Relaxed structures from a DFT study of TaI4 adsorbed on Si-terminated TaSi2(10-12)

They can include metastable forms and reference structures, such as a clean host or a free molecule. Learned potentials proposed many of the starting structures, and made any amorphous part.

A slab (I4Si60Ta28), relaxed in rev-vdW-DF2 with the first 45 atoms held:
92
Lattice="14.3049 0 0 -4.6427 10.6756 0 0 0 25" pbc="T T F"
Si 10.787 1.638 6
Si 6.519 2.264 6.038
Si -0.298 5.197 6
Si 9.74 5.822 6.038
Si 2.923 8.755 6
Si -1.344 9.381 6.038
Si 13.721 0.529 6.488
Si 2.636 4.087 6.488
Si 5.857 7.646 6.488
Ta 8.317 0.564 6.88
Si 4.068 1.101 6.86
Ta 11.538 4.123 6.88
Si 7.289 4.66 6.86
Ta 0.454 7.681 6.88
Si 10.509 8.218 6.86
Ta 0.257 3.004 7.31
Ta 3.478 6.563 7.31
Ta 6.698 10.121 7.31
Ta 1.67 0.107 7.74
Ta 4.891 3.665 7.74
Ta 8.112 7.224 7.74
Si 9.069 3.049 7.759
Si -2.015 6.607 7.759
Si 1.205 10.166 7.759
Si 12.182 1.921 8.132
Si 1.098 5.48 8.132
Si 4.319 9.038 8.132
Si 6.761 2.045 8.581
Si 2.493 2.671 8.62
Si 9.981 5.604 8.581
Si 5.714 6.229 8.62
Si -1.103 9.162 8.581
Si 8.935 9.788 8.62
Si 9.695 0.936 9.069
Si -1.389 4.494 9.069
Si 1.831 8.053 9.069
Si 0.042 1.508 9.442
Si 3.263 5.067 9.442
Si 6.483 8.625 9.442
Ta 4.291 0.971 9.461
Ta 7.512 4.53 9.461
Ta 10.733 8.088 9.461
Ta 10.536 3.411 9.891
Ta -0.548 6.97 9.891
Ta 2.672 10.528 9.891
Ta 11.943 0.517 10.311
Si 5.059 3.454 10.298
Ta 0.866 4.098 10.325
Si 8.267 7.004 10.3
Ta 4.088 7.628 10.298
Si -2.828 10.556 10.3
Si 8.184 2.328 10.731
Si 11.404 5.884 10.7
Si 0.304 9.433 10.739
Si 2.695 2.474 11.236
Si 12.78 3.081 11.172
Si 5.934 6.023 11.236
Si 1.697 6.646 11.16
Si 9.149 9.588 11.244
Si 4.921 10.202 11.166
Si 5.699 1.383 11.691
Si 8.873 4.93 11.698
Si -2.192 8.486 11.722
Ta 0.295 1.411 12.036
Ta 3.535 4.986 12.013
Ta 6.734 8.521 12.019
Si 2.503 8.987 12.022
Si 10.402 1.92 12.224
Si -0.666 5.461 12.221
Ta 3.311 0.261 12.37
Ta 6.546 3.809 12.377
Ta 9.765 7.361 12.367
Ta 11.125 4.463 12.845
Si 12.221 0.298 12.944
Ta 7.948 0.863 12.906
Si 1.161 3.859 12.957
Si 4.323 7.506 12.968
Ta 0.102 8.005 12.955
Si 4.13 2.693 13.211
Si 7.341 6.231 13.234
Si -3.727 9.787 13.239
Si -2.264 6.818 13.547
Si 12.808 2.702 13.586
Si 8.868 3.346 13.601
Si 1.921 6.244 13.646
Si 0.835 10.47 13.579
Si 5.177 9.846 13.69
Ta 2.649 8.993 14.548
I 7.294 0.997 15.802
I 0.025 8.436 15.874
I 2.964 6.264 16.07
I 5.428 9.199 16.21

A slab (I4Si60Ta28), relaxed in rev-vdW-DF2 with the first 45 atoms held:
92
Lattice="14.3049 0 0 -4.6427 10.6756 0 0 0 25" pbc="T T F"
Si 10.787 1.638 6
Si 6.519 2.264 6.038
Si -0.298 5.197 6
Si 9.74 5.822 6.038
Si 2.923 8.755 6
Si -1.344 9.381 6.038
Si 13.721 0.529 6.488
Si 2.636 4.087 6.488
Si 5.857 7.646 6.488
Ta 8.317 0.564 6.88
Si 4.068 1.101 6.86
Ta 11.538 4.123 6.88
Si 7.289 4.66 6.86
Ta 0.454 7.681 6.88
Si 10.509 8.218 6.86
Ta 0.257 3.004 7.31
Ta 3.478 6.563 7.31
Ta 6.698 10.121 7.31
Ta 1.67 0.107 7.74
Ta 4.891 3.665 7.74
Ta 8.112 7.224 7.74
Si 9.069 3.049 7.759
Si -2.015 6.607 7.759
Si 1.205 10.166 7.759
Si 12.182 1.921 8.132
Si 1.098 5.48 8.132
Si 4.319 9.038 8.132
Si 6.761 2.045 8.581
Si 2.493 2.671 8.62
Si 9.981 5.604 8.581
Si 5.714 6.229 8.62
Si -1.103 9.162 8.581
Si 8.935 9.788 8.62
Si 9.695 0.936 9.069
Si -1.389 4.494 9.069
Si 1.831 8.053 9.069
Si 0.042 1.508 9.442
Si 3.263 5.067 9.442
Si 6.483 8.625 9.442
Ta 4.291 0.971 9.461
Ta 7.512 4.53 9.461
Ta 10.733 8.088 9.461
Ta 10.536 3.411 9.891
Ta -0.548 6.97 9.891
Ta 2.672 10.528 9.891
Ta 11.951 0.511 10.299
Si 5.036 3.439 10.3
Ta 0.859 4.076 10.311
Si 8.279 7.012 10.298
Ta 4.087 7.657 10.325
Si -2.818 10.563 10.3
Si 8.167 2.316 10.739
Si 11.405 5.886 10.731
Si 0.319 9.443 10.7
Si 2.707 2.471 11.244
Si 12.785 3.084 11.165
Si 5.916 6.032 11.236
Si 1.696 6.639 11.172
Si 9.155 9.581 11.236
Si 4.918 10.205 11.16
Si 5.671 1.369 11.722
Si 8.92 4.942 11.692
Si -2.212 8.489 11.699
Ta 0.293 1.403 12.018
Si 10.367 1.869 12.022
Ta 3.516 4.97 12.036
Ta 6.756 8.544 12.012
Si -0.682 5.479 12.223
Si 2.556 9.019 12.222
Ta 3.324 0.244 12.367
Ta 6.531 3.819 12.371
Ta 9.767 7.367 12.377
Ta 0.041 8.022 12.845
Si 1.137 3.857 12.943
Ta 11.17 4.422 12.906
Si 12.19 0.389 12.97
Ta 7.965 0.887 12.955
Si 4.382 7.418 12.957
Si 4.137 2.67 13.238
Si 7.351 6.252 13.211
Si -3.744 9.791 13.234
Si 0.956 10.376 13.547
Si 8.698 3.351 13.578
Si 1.723 6.26 13.586
Si -2.216 6.905 13.601
Si 5.143 9.803 13.646
Si 13.044 2.733 13.688
Ta 10.514 1.875 14.548
I 10.517 4.554 15.802
I 7.892 1.313 15.874
I 6.196 9.824 16.066
I 13.297 2.088 16.209

A slab (I4Si60Ta28), relaxed in rev-vdW-DF2 with the first 45 atoms held:
92
Lattice="14.3049 0 0 -4.6427 10.6756 0 0 0 25" pbc="T T F"
Si 10.787 1.638 6
Si 6.519 2.264 6.038
Si -0.298 5.197 6
Si 9.74 5.822 6.038
Si 2.923 8.755 6
Si -1.344 9.381 6.038
Si 13.721 0.529 6.488
Si 2.636 4.087 6.488
Si 5.857 7.646 6.488
Ta 8.317 0.564 6.88
Si 4.068 1.101 6.86
Ta 11.538 4.123 6.88
Si 7.289 4.66 6.86
Ta 0.454 7.681 6.88
Si 10.509 8.218 6.86
Ta 0.257 3.004 7.31
Ta 3.478 6.563 7.31
Ta 6.698 10.121 7.31
Ta 1.67 0.107 7.74
Ta 4.891 3.665 7.74
Ta 8.112 7.224 7.74
Si 9.069 3.049 7.759
Si -2.015 6.607 7.759
Si 1.205 10.166 7.759
Si 12.182 1.921 8.132
Si 1.098 5.48 8.132
Si 4.319 9.038 8.132
Si 6.761 2.045 8.581
Si 2.493 2.671 8.62
Si 9.981 5.604 8.581
Si 5.714 6.229 8.62
Si -1.103 9.162 8.581
Si 8.935 9.788 8.62
Si 9.695 0.936 9.069
Si -1.389 4.494 9.069
Si 1.831 8.053 9.069
Si 0.042 1.508 9.442
Si 3.263 5.067 9.442
Si 6.483 8.625 9.442
Ta 4.291 0.971 9.461
Ta 7.512 4.53 9.461
Ta 10.733 8.088 9.461
Ta 10.536 3.411 9.891
Ta -0.548 6.97 9.891
Ta 2.672 10.528 9.891
Ta 11.949 0.528 10.314
Si 5.033 3.433 10.303
Ta 0.864 4.085 10.28
Si 8.269 6.995 10.331
Ta 4.083 7.629 10.294
Si -2.796 10.577 10.318
Si 8.179 2.314 10.684
Si 11.411 5.876 10.687
Si 0.313 9.442 10.707
Si 4.922 10.173 11.147
Si 12.767 3.083 11.201
Si 5.891 5.988 11.238
Si 1.693 6.633 11.155
Si 9.113 9.538 11.156
Si 2.682 2.444 11.261
Si 5.635 1.333 11.714
Si 8.885 4.896 11.702
Si -2.203 8.433 11.73
Ta 0.248 1.41 11.989
Ta 3.483 4.949 12.034
Ta 6.722 8.505 12.107
Si 10.367 1.954 12.197
Si -0.689 5.504 12.166
Si 2.546 9.032 12.202
Ta 3.329 0.221 12.439
Ta 6.543 3.742 12.358
Ta 9.739 7.338 12.433
Ta 7.903 0.912 12.825
Ta 11.153 4.489 12.828
Ta 0.052 8.022 12.841
Si 1.086 3.892 12.909
Si 4.336 7.421 12.935
Si 12.089 0.424 12.961
Si -3.733 9.893 13.099
Si 4.159 2.673 13.229
Si 7.314 6.068 13.213
Si 8.88 3.311 13.632
Si 1.755 6.279 13.569
Si -2.196 6.826 13.648
Si 5.006 9.896 13.57
Si 1.037 10.402 13.623
Si -1.198 2.945 13.706
I 8.333 8.503 14.694
Ta 13.805 0.755 14.911
I -2.498 10.251 15.516
I 0.61 2.928 16.284
I 11.659 0.653 16.57

A slab (I4Si60Ta28), relaxed in rev-vdW-DF2 with the first 45 atoms held:
92
Lattice="14.3049 0 0 -4.6427 10.6756 0 0 0 25" pbc="T T F"
Si 10.787 1.638 6
Si 6.519 2.264 6.038
Si -0.298 5.197 6
Si 9.74 5.822 6.038
Si 2.923 8.755 6
Si -1.344 9.381 6.038
Si 13.721 0.529 6.488
Si 2.636 4.087 6.488
Si 5.857 7.646 6.488
Ta 8.317 0.564 6.88
Si 4.068 1.101 6.86
Ta 11.538 4.123 6.88
Si 7.289 4.66 6.86
Ta 0.454 7.681 6.88
Si 10.509 8.218 6.86
Ta 0.257 3.004 7.31
Ta 3.478 6.563 7.31
Ta 6.698 10.121 7.31
Ta 1.67 0.107 7.74
Ta 4.891 3.665 7.74
Ta 8.112 7.224 7.74
Si 9.069 3.049 7.759
Si -2.015 6.607 7.759
Si 1.205 10.166 7.759
Si 12.182 1.921 8.132
Si 1.098 5.48 8.132
Si 4.319 9.038 8.132
Si 6.761 2.045 8.581
Si 2.493 2.671 8.62
Si 9.981 5.604 8.581
Si 5.714 6.229 8.62
Si -1.103 9.162 8.581
Si 8.935 9.788 8.62
Si 9.695 0.936 9.069
Si -1.389 4.494 9.069
Si 1.831 8.053 9.069
Si 0.042 1.508 9.442
Si 3.263 5.067 9.442
Si 6.483 8.625 9.442
Ta 4.291 0.971 9.461
Ta 7.512 4.53 9.461
Ta 10.733 8.088 9.461
Ta 10.536 3.411 9.891
Ta -0.548 6.97 9.891
Ta 2.672 10.528 9.891
Ta 11.94 0.513 10.307
Si 5.058 3.438 10.316
Si 8.26 6.998 10.3
Ta 4.079 7.624 10.324
Si -2.827 10.553 10.311
Ta 0.87 4.093 10.391
Si 8.173 2.324 10.711
Si 11.358 5.884 10.688
Si 0.316 9.447 10.736
Si 2.785 2.441 11.125
Si 4.92 10.191 11.143
Si 12.792 3.101 11.21
Si 5.94 6.013 11.227
Si 1.729 6.713 11.172
Si 9.141 9.58 11.251
Si 5.694 1.335 11.685
Si 8.87 4.943 11.677
Si -2.206 8.487 11.727
Ta 0.271 1.387 12.039
Ta 3.551 4.962 12.006
Ta 6.739 8.496 11.998
Si -0.835 5.497 12.12
Si 2.507 9.012 12.105
Si 10.371 1.951 12.203
Ta 3.309 0.254 12.395
Ta 6.543 3.797 12.394
Ta 9.75 7.358 12.372
Si 12.146 0.31 12.936
Ta 7.938 0.917 12.894
Ta 11.102 4.479 12.866
Ta 0.056 8.025 12.896
Si 4.335 7.373 13.054
Si 1.718 3.218 13.205
Si 1.278 5.526 13.19
Si 7.322 6.237 13.245
Si 4.19 2.668 13.288
Si -3.73 9.771 13.251
Si 5.091 9.685 13.529
Si 12.725 2.633 13.606
Si 8.823 3.415 13.617
Si -2.284 6.876 13.609
Si 0.755 10.501 13.809
Ta 2.84 9.262 14.682
I 1.127 7.079 15.451
I 8.61 1.181 15.717
I 0.663 10.521 16.538
I 4.506 8.216 16.706
